Relaxed structures: P63/mmc PdTe(10-10) on R-3m NaN3(01-12)

5 cells of PdTe(10-10) on 6 of NaN3(01-12), with [0001] along [01-1-1]; the film is strained by +2.2% and −4.0% in the plane and +0.8% along its normal. The learned potential PET-MAD placed the film on the substrate, for up to three pairs of terminations. DFT then relaxed up to 6 Å on each side of the interface, with the rest of the substrate held and the rest of the film rigid, and the same atoms of each slab alone.

The interface (126 N, 42 Na, 40 Pd and 40 Te atoms), relaxed in r2SCAN+rVV10:
248
Lattice="0 5.4821 0 -21.3087 0 0 0 0 48" pbc="T T F"
N -19.547 2.361 7.263
N -15.996 2.361 7.263
N -12.444 2.361 7.263
N -8.893 2.361 7.263
N -5.342 2.361 7.263
N -1.79 2.361 7.263
N -19.542 1.232 7.555
N -15.991 1.232 7.555
N -12.44 1.232 7.555
N -8.888 1.232 7.555
N -5.337 1.232 7.555
N -1.785 1.232 7.555
Na -17.768 3.949 7.598
Na -14.216 3.949 7.598
Na -10.665 3.949 7.598
Na -7.113 3.949 7.598
Na -3.562 3.949 7.598
Na -0.01 3.949 7.598
N -19.539 0.091 7.851
N -15.987 0.091 7.851
N -12.436 0.091 7.851
N -8.884 0.091 7.851
N -5.333 0.091 7.851
N -1.782 0.091 7.851
N -17.768 3.57 10.038
N -14.216 3.57 10.038
N -10.665 3.57 10.038
N -7.114 3.57 10.038
N -3.562 3.57 10.038
N -0.011 3.57 10.038
N -17.761 2.465 10.422
N -14.21 2.465 10.422
N -10.659 2.465 10.422
N -7.107 2.465 10.422
N -3.556 2.465 10.422
N -0.004 2.465 10.422
Na -19.537 5.209 10.373
Na -15.985 5.209 10.373
Na -12.434 5.209 10.373
Na -8.883 5.209 10.373
Na -5.331 5.209 10.373
Na -1.78 5.209 10.373
N -21.306 1.359 10.809
N -17.755 1.359 10.809
N -14.203 1.359 10.809
N -10.652 1.359 10.809
N -7.1 1.359 10.809
N -3.549 1.359 10.809
N -19.533 4.715 12.814
N -15.982 4.715 12.814
N -12.43 4.715 12.814
N -8.879 4.715 12.814
N -5.327 4.715 12.814
N -1.776 4.715 12.814
Na -17.757 0.881 13.255
Na -14.206 0.881 13.255
Na -10.654 0.881 13.255
Na -7.103 0.881 13.255
Na -3.551 0.881 13.255
Na 0 0.881 13.255
N -19.533 3.622 13.255
N -15.982 3.622 13.255
N -12.43 3.622 13.255
N -8.879 3.622 13.255
N -5.327 3.622 13.255
N -1.776 3.622 13.255
N -19.533 2.528 13.696
N -15.982 2.528 13.696
N -12.43 2.528 13.696
N -8.879 2.528 13.696
N -5.327 2.528 13.696
N -1.776 2.528 13.696
N -17.757 0.383 15.667
N -14.206 0.383 15.667
N -10.654 0.383 15.667
N -7.103 0.383 15.667
N -3.551 0.383 15.667
N 0 0.383 15.667
Na -19.533 2.031 16.108
Na -15.982 2.031 16.108
Na -12.43 2.031 16.108
Na -8.879 2.031 16.108
Na -5.327 2.031 16.108
Na -1.776 2.031 16.108
N -17.757 4.772 16.108
N -14.206 4.772 16.108
N -10.654 4.772 16.108
N -7.103 4.772 16.108
N -3.551 4.772 16.108
N 0 4.772 16.108
N -17.757 3.679 16.549
N -14.206 3.679 16.549
N -10.654 3.679 16.549
N -7.103 3.679 16.549
N -3.551 3.679 16.549
N 0 3.679 16.549
N -19.533 1.534 18.519
N -15.982 1.534 18.519
N -12.43 1.534 18.519
N -8.879 1.534 18.519
N -5.327 1.534 18.519
N -1.776 1.534 18.519
N -19.533 0.44 18.96
N -15.982 0.44 18.96
N -12.43 0.44 18.96
N -8.879 0.44 18.96
N -5.327 0.44 18.96
N -1.776 0.44 18.96
Na -17.757 3.181 18.96
Na -14.206 3.181 18.96
Na -10.654 3.181 18.96
Na -7.103 3.181 18.96
Na -3.551 3.181 18.96
Na 0 3.181 18.96
N -19.533 4.829 19.401
N -15.982 4.829 19.401
N -12.43 4.829 19.401
N -8.879 4.829 19.401
N -5.327 4.829 19.401
N -1.776 4.829 19.401
N -17.766 2.686 21.415
N -14.216 2.667 21.391
N -10.658 2.659 21.377
N -7.096 2.661 21.386
N -3.542 2.681 21.411
N 0.001 2.695 21.423
N -21.306 1.593 21.826
N -17.754 1.585 21.822
N -14.204 1.567 21.8
N -10.653 1.558 21.781
N -7.101 1.562 21.794
N -3.552 1.581 21.817
Na -19.528 4.333 21.848
Na -15.974 4.319 21.827
Na -12.427 4.306 21.795
Na -8.878 4.303 21.791
Na -5.331 4.312 21.819
Na -1.777 4.332 21.843
N -21.305 0.492 22.23
N -17.742 0.486 22.23
N -14.191 0.469 22.211
N -10.649 0.458 22.187
N -7.106 0.463 22.204
N -3.561 0.481 22.225
N -12.4 3.84 24.245
N -8.896 3.834 24.234
N -15.933 3.883 24.326
N -5.37 3.864 24.305
N -19.512 3.933 24.39
N -1.796 3.921 24.368
Na -14.165 0.021 24.618
Na -7.129 0.006 24.611
Na -21.305 0.1 24.639
Na -17.724 0.078 24.638
Na -3.579 0.06 24.632
N -12.388 2.709 24.578
N -8.899 2.703 24.567
N -5.382 2.733 24.639
Na -10.645 5.472 24.593
N -19.504 2.799 24.714
N -15.915 2.752 24.656
N -1.804 2.787 24.692
N -12.382 1.6 24.939
N -8.898 1.593 24.928
N -15.906 1.637 25.006
N -5.387 1.621 24.994
N -1.808 1.669 25.032
N -19.5 1.68 25.05
Te -17.146 4.122 27.613
Te -4.315 4.132 27.618
Te -0.067 4.104 27.608
Te -12.884 4.161 27.62
Te -8.588 4.167 27.621
Pd -15.002 0.02 28.773
Pd -10.734 0.036 28.764
Pd -6.461 0.025 28.773
Pd -2.2 0.012 28.773
Pd -19.248 2.745 28.758
Pd -14.995 2.769 28.768
Pd -10.733 2.788 28.774
Pd -6.476 2.776 28.769
Pd -2.201 2.76 28.767
Pd -19.256 5.48 28.779
Te -17.13 1.376 29.798
Te -12.868 1.395 29.788
Te -8.6 1.395 29.787
Te -4.334 1.388 29.796
Te -0.071 1.373 29.802
Te -19.258 4.109 31.2
Te -14.997 4.121 31.198
Te -10.735 4.13 31.195
Te -6.473 4.124 31.198
Te -2.21 4.115 31.2
Pd -17.134 0.015 32.298
Pd -12.871 0.023 32.295
Pd -8.601 0.024 32.295
Pd -4.336 0.018 32.291
Pd -0.08 0.012 32.293
Pd -17.123 2.749 32.313
Pd -0.08 2.746 32.317
Pd -12.863 2.756 32.31
Pd -8.607 2.757 32.31
Pd -4.347 2.752 32.316
Te -19.259 1.389 33.525
Te -14.997 1.389 33.525
Te -10.735 1.389 33.525
Te -6.473 1.389 33.525
Te -2.212 1.389 33.525
Te -17.127 4.13 34.745
Te -12.866 4.13 34.745
Te -8.604 4.13 34.745
Te -4.342 4.13 34.745
Te -0.08 4.13 34.745
Pd -19.258 0.01 35.959
Pd -14.997 0.01 35.959
Pd -10.735 0.01 35.959
Pd -6.473 0.01 35.959
Pd -2.212 0.01 35.959
Pd -19.256 2.762 35.957
Pd -14.994 2.762 35.957
Pd -10.733 2.762 35.957
Pd -6.471 2.762 35.957
Pd -2.209 2.762 35.957
Te -17.126 1.385 37.093
Te -12.865 1.385 37.093
Te -8.603 1.385 37.093
Te -4.341 1.385 37.093
Te -0.079 1.385 37.093
Te -19.252 4.12 38.481
Te -14.99 4.12 38.481
Te -10.729 4.12 38.481
Te -6.467 4.12 38.481
Te -2.205 4.12 38.481
Pd -17.121 0.019 39.516
Pd -12.859 0.019 39.516
Pd -8.597 0.019 39.516
Pd -4.335 0.019 39.516
Pd -0.074 0.019 39.516
Pd -17.116 2.738 39.524
Pd -12.854 2.738 39.524
Pd -8.592 2.738 39.524
Pd -4.331 2.738 39.524
Pd -0.069 2.738 39.524
Te -19.25 1.378 40.72
Te -14.989 1.378 40.72
Te -10.727 1.378 40.72
Te -6.465 1.378 40.72
Te -2.203 1.378 40.72

The strained slab of P63/mmc PdTe(10-10) alone (40 Pd and 40 Te atoms), relaxed in r2SCAN+rVV10:
80
Lattice="0 5.4821 0 -21.3087 0 0 0 0 26.88" pbc="T T F"
Te -17.126 4.125 6.891
Te -12.864 4.123 6.892
Te -8.602 4.122 6.891
Te -4.341 4.12 6.892
Te -0.079 4.124 6.891
Pd -19.253 0.008 8.075
Pd -15.001 0.007 8.075
Pd -10.734 0.004 8.075
Pd -6.474 0.002 8.075
Pd -2.205 0.004 8.075
Pd -19.26 2.763 8.075
Pd -14.988 2.762 8.076
Pd -10.731 2.759 8.076
Pd -6.469 2.757 8.076
Pd -2.214 2.759 8.076
Te -17.127 1.388 9.096
Te -12.864 1.383 9.096
Te -8.603 1.381 9.096
Te -4.341 1.379 9.096
Te -0.08 1.385 9.096
Te -19.261 4.13 10.502
Te -14.999 4.128 10.502
Te -10.737 4.125 10.502
Te -6.476 4.123 10.502
Te -2.214 4.125 10.502
Pd -17.13 0.022 11.607
Pd -12.869 0.019 11.608
Pd -8.607 0.018 11.608
Pd -4.348 0.017 11.608
Pd -0.086 0.02 11.608
Pd -17.131 2.756 11.605
Pd -12.868 2.752 11.603
Pd -8.607 2.752 11.605
Pd -4.343 2.751 11.604
Pd -0.082 2.753 11.604
Te -19.262 1.388 12.829
Te -15.001 1.388 12.829
Te -10.739 1.388 12.829
Te -6.477 1.388 12.829
Te -2.215 1.388 12.829
Te -17.131 4.129 14.048
Te -12.869 4.129 14.048
Te -8.607 4.129 14.048
Te -4.346 4.129 14.048
Te -0.084 4.129 14.048
Pd -19.262 0.009 15.262
Pd -15 0.009 15.262
Pd -10.739 0.009 15.262
Pd -6.477 0.009 15.262
Pd -2.215 0.009 15.262
Pd -19.26 2.761 15.26
Pd -14.998 2.761 15.26
Pd -10.736 2.761 15.26
Pd -6.475 2.761 15.26
Pd -2.213 2.761 15.26
Te -17.13 1.383 16.396
Te -12.868 1.383 16.396
Te -8.607 1.383 16.396
Te -4.345 1.383 16.396
Te -0.083 1.383 16.396
Te -19.256 4.119 17.785
Te -14.994 4.119 17.785
Te -10.732 4.119 17.785
Te -6.471 4.119 17.785
Te -2.209 4.119 17.785
Pd -17.124 0.018 18.819
Pd -12.863 0.018 18.819
Pd -8.601 0.018 18.819
Pd -4.339 0.018 18.819
Pd -0.077 0.018 18.819
Pd -17.12 2.737 18.827
Pd -12.858 2.737 18.827
Pd -8.596 2.737 18.827
Pd -4.335 2.737 18.827
Pd -0.073 2.737 18.827
Te -19.254 1.377 20.023
Te -14.992 1.377 20.023
Te -10.73 1.377 20.023
Te -6.469 1.377 20.023
Te -2.207 1.377 20.023
